Relaxed structures: I4/mmm TiAl3(001) on Pnma CaTiO3(010)

2 cells of TiAl3(001) on 1 of CaTiO3(010), with [1-10] along [001]; the film is strained by +0.9% and −0.6% in the plane and +0.0% along its normal. The learned potential PET-MAD placed the film on the substrate, for up to three pairs of terminations. DFT then relaxed up to 6 Å on each side of the interface, with the rest of the substrate held and the rest of the film rigid, and the same atoms of each slab alone.

The interface (18 Al, 10 Ca, 30 O and 16 Ti atoms), relaxed in r2SCAN+rVV10:
74
Lattice="5.3625 0 0 0 5.4441 0 0 0 43.2" pbc="T T F"
O 3.027 2.587 6.649
O 5.021 5.307 6.649
Ca 2.774 0.259 6.858
Ca 5.277 2.984 6.859
O 1.096 1.595 8.265
O 1.587 4.319 8.265
Ti 0.003 0.055 8.5
Ti 2.682 2.776 8.5
O 3.775 1.091 8.813
O 4.27 3.814 8.812
O 0.396 0.098 10.46
Ca 5.337 2.506 10.485
O 2.286 2.821 10.46
Ca 2.708 5.226 10.486
O 3.803 1.143 12.043
O 4.24 3.865 12.043
Ti 0 0 12.347
Ti 2.681 2.722 12.347
O 1.122 1.579 12.651
O 1.559 4.302 12.651
Ca 2.637 0.225 14.252
O 3.089 2.623 14.252
Ca 0.044 2.947 14.252
O 4.954 5.345 14.252
O 1.122 1.579 15.853
O 1.559 4.302 15.853
Ti 0 0 16.157
Ti 2.681 2.722 16.157
O 3.803 1.143 16.461
O 4.24 3.865 16.461
O 0.408 0.099 18.062
Ca 5.319 2.497 18.062
O 2.273 2.821 18.062
Ca 2.725 5.219 18.062
O 3.797 1.133 19.65
O 4.256 3.848 19.707
Ti 2.675 2.708 19.944
Ti 0.014 5.438 19.947
O 1.115 1.587 20.28
O 1.572 4.307 20.254
Ca 2.68 0.207 21.838
Ca 0.017 2.936 21.834
O 3.072 2.574 21.868
O 4.966 5.396 21.862
O 1.471 4.202 23.28
Ti 2.665 2.814 23.735
Ti 0.003 5.443 23.752
O 3.858 1.184 23.989
O 1.223 1.487 23.969
O 4.197 3.911 24.124
Al 4.01 1.324 25.892
Ti 1.333 1.408 25.995
Ti 4.094 4.042 26.056
Al 1.404 4.122 26.248
Al 0.041 0.025 28.21
Al 2.738 0.033 28.213
Al 0.04 2.723 28.223
Al 2.729 2.728 28.21
Al 1.386 1.38 30.324
Ti 4.066 1.375 30.311
Ti 1.39 4.102 30.332
Al 4.071 4.098 30.322
Al 0.046 0.017 32.444
Al 2.729 0.017 32.442
Al 0.048 2.739 32.442
Al 2.728 2.739 32.444
Al 4.067 1.378 34.529
Al 1.385 4.1 34.529
Ti 1.387 1.377 34.588
Ti 4.068 4.099 34.588
Al 0.046 0.018 36.624
Al 2.727 0.021 36.627
Al 0.045 2.743 36.627
Al 2.727 2.74 36.624

The strained slab of I4/mmm TiAl3(001) alone (18 Al and 6 Ti atoms), relaxed in r2SCAN+rVV10:
24
Lattice="5.3625 0 0 0 5.4441 0 0 0 24" pbc="T T F"
Al 4.083 1.373 6.688
Al 1.396 4.084 6.688
Ti 1.402 1.36 6.771
Ti 4.077 4.097 6.771
Al 0.058 0.007 8.855
Al 2.739 0.007 8.862
Al 0.058 2.729 8.864
Al 2.74 2.729 8.855
Al 1.399 1.367 10.963
Ti 4.081 1.369 11.025
Ti 1.399 4.089 11.026
Al 4.08 4.091 10.963
Al 0.058 0.007 13.132
Al 2.741 0.007 13.13
Al 0.06 2.729 13.13
Al 2.739 2.729 13.132
Al 4.078 1.368 15.217
Al 1.397 4.09 15.217
Ti 1.399 1.367 15.276
Ti 4.08 4.089 15.276
Al 0.057 0.008 17.312
Al 2.738 0.01 17.315
Al 0.057 2.733 17.315
Al 2.739 2.73 17.312

The interface (18 Al, 10 Ca, 30 O and 16 Ti atoms), relaxed in r2SCAN+rVV10:
74
Lattice="5.3625 0 0 0 5.4441 0 0 0 44.8" pbc="T T F"
O 3.849 1.16 7.301
O 4.197 3.883 7.298
Ti 5.262 0.09 7.656
Ti 2.783 2.813 7.656
O 1.206 1.425 7.822
O 1.479 4.148 7.824
Ca 2.592 0.178 9.325
Ca 0.092 2.899 9.325
O 3.115 2.633 9.462
O 4.931 5.353 9.461
O 1.131 1.59 11.038
O 1.552 4.312 11.039
Ti 2.668 2.653 11.377
Ti 0.013 5.375 11.378
O 3.813 1.172 11.681
O 4.233 3.894 11.681
O 0.408 0.099 13.248
Ca 5.319 2.497 13.248
O 2.273 2.821 13.248
Ca 2.725 5.219 13.248
O 3.803 1.143 14.848
O 4.24 3.865 14.848
Ti 0 0 15.153
Ti 2.681 2.722 15.153
O 1.122 1.579 15.457
O 1.559 4.302 15.457
Ca 2.637 0.225 17.058
O 3.089 2.623 17.058
Ca 0.044 2.947 17.058
O 4.954 5.345 17.058
O 1.122 1.579 18.659
O 1.559 4.302 18.659
Ti 0 0 18.962
Ti 2.681 2.722 18.962
O 3.803 1.143 19.267
O 4.24 3.865 19.267
Ca 5.31 2.51 20.826
Ca 2.735 5.231 20.826
O 0.398 0.088 20.887
O 2.284 2.809 20.887
O 3.874 1.21 22.565
O 4.171 3.932 22.565
Ti 2.643 2.72 22.755
Ti 0.04 5.443 22.755
O 1.192 1.502 23.06
O 1.491 4.224 23.058
Ca 2.762 0.133 24.39
Ca 5.284 2.857 24.39
O 2.952 2.644 24.834
O 5.094 5.363 24.835
Ti 2.728 2.692 26.732
Ti 5.319 5.413 26.732
Al 0.057 2.688 27.307
Al 2.628 5.411 27.307
Al 4.024 4.053 29.15
Al 1.344 1.334 29.185
Al 4.024 1.331 29.15
Al 1.341 4.056 29.185
Ti 0.004 2.695 31.241
Ti 2.682 5.417 31.241
Al 2.688 2.695 31.289
Al 5.361 5.417 31.289
Al 1.342 1.335 33.378
Al 4.025 1.334 33.376
Al 1.344 4.056 33.376
Al 4.024 4.057 33.378
Al 0 2.696 35.463
Ti 2.683 2.694 35.522
Ti 0.002 5.416 35.522
Al 2.681 5.418 35.463
Al 1.341 1.336 37.558
Al 4.022 1.338 37.56
Al 1.341 4.06 37.56
Al 4.023 4.058 37.558

The interface (18 Al, 10 Ca, 30 O and 16 Ti atoms), relaxed in r2SCAN+rVV10:
74
Lattice="5.3625 0 0 0 5.4441 0 0 0 43.2" pbc="T T F"
O 3.027 2.587 6.644
O 5.021 5.307 6.644
Ca 2.774 0.259 6.853
Ca 5.277 2.984 6.854
O 1.096 1.595 8.26
O 1.587 4.319 8.26
Ti 0.003 0.055 8.495
Ti 2.682 2.776 8.495
O 3.775 1.091 8.808
O 4.27 3.814 8.807
O 0.396 0.098 10.455
Ca 5.337 2.506 10.48
O 2.286 2.821 10.455
Ca 2.708 5.226 10.481
O 3.803 1.143 12.038
O 4.24 3.865 12.038
Ti 0 0 12.342
Ti 2.681 2.722 12.342
O 1.122 1.579 12.646
O 1.559 4.302 12.646
Ca 2.637 0.225 14.247
O 3.089 2.623 14.247
Ca 0.044 2.947 14.247
O 4.954 5.345 14.247
O 1.122 1.579 15.848
O 1.559 4.302 15.848
Ti 0 0 16.152
Ti 2.681 2.722 16.152
O 3.803 1.143 16.456
O 4.24 3.865 16.456
O 0.408 0.099 18.057
Ca 5.319 2.497 18.057
O 2.273 2.821 18.057
Ca 2.725 5.219 18.057
O 3.784 1.119 19.702
O 4.262 3.841 19.7
Ti 2.666 2.72 19.934
Ti 0.008 5.441 19.931
O 1.103 1.593 20.289
O 1.579 4.316 20.288
Ca 2.656 0.234 21.845
Ca 0.017 2.954 21.837
O 3.044 2.626 21.88
O 5 5.349 21.881
Ti 5.324 0.086 23.742
O 1.192 1.542 23.749
Ti 2.713 2.811 23.74
O 1.49 4.264 23.742
O 3.839 1.22 24.041
O 4.205 3.94 24.04
Al 1.289 1.474 25.84
Al 1.39 4.197 25.846
Al 3.959 1.343 25.917
Al 4.083 4.064 25.916
Ti 2.677 0.031 27.845
Ti 0.002 2.754 27.844
Al 0.002 0.031 27.983
Al 2.677 2.752 27.984
Al 1.335 1.397 30.021
Al 4.017 1.389 30.016
Al 1.343 4.119 30.02
Al 4.024 4.112 30.017
Ti 5.362 0.034 32.132
Ti 2.68 2.756 32.132
Al 2.678 0.035 32.195
Al 5.359 2.756 32.195
Al 1.335 1.396 34.332
Al 4.019 1.395 34.332
Al 1.338 4.117 34.332
Al 4.016 4.118 34.332
Ti 2.675 0.033 36.378
Ti 5.356 2.755 36.378
Al 5.355 0.033 36.483
Al 2.674 2.755 36.483

The strained slab of I4/mmm TiAl3(001) alone (18 Al and 6 Ti atoms), relaxed in r2SCAN+rVV10:
24
Lattice="5.3625 0 0 0 5.4441 0 0 0 24" pbc="T T F"
Al 1.358 1.388 6.712
Al 4.039 1.388 6.712
Al 1.358 4.11 6.712
Al 4.039 4.111 6.712
Ti 2.698 0.027 8.698
Ti 0.017 2.749 8.698
Al 0.017 0.027 8.813
Al 2.698 2.749 8.813
Al 1.358 1.389 10.856
Al 4.039 1.388 10.856
Al 1.357 4.11 10.856
Al 4.039 4.111 10.856
Ti 0.018 0.027 12.962
Al 2.696 0.028 13.025
Al 0.015 2.75 13.025
Ti 2.699 2.749 12.962
Al 1.353 1.389 15.162
Al 4.038 1.388 15.162
Al 1.356 4.11 15.162
Al 4.034 4.111 15.162
Ti 2.693 0.027 17.207
Ti 0.012 2.749 17.207
Al 0.011 0.026 17.312
Al 2.692 2.748 17.312
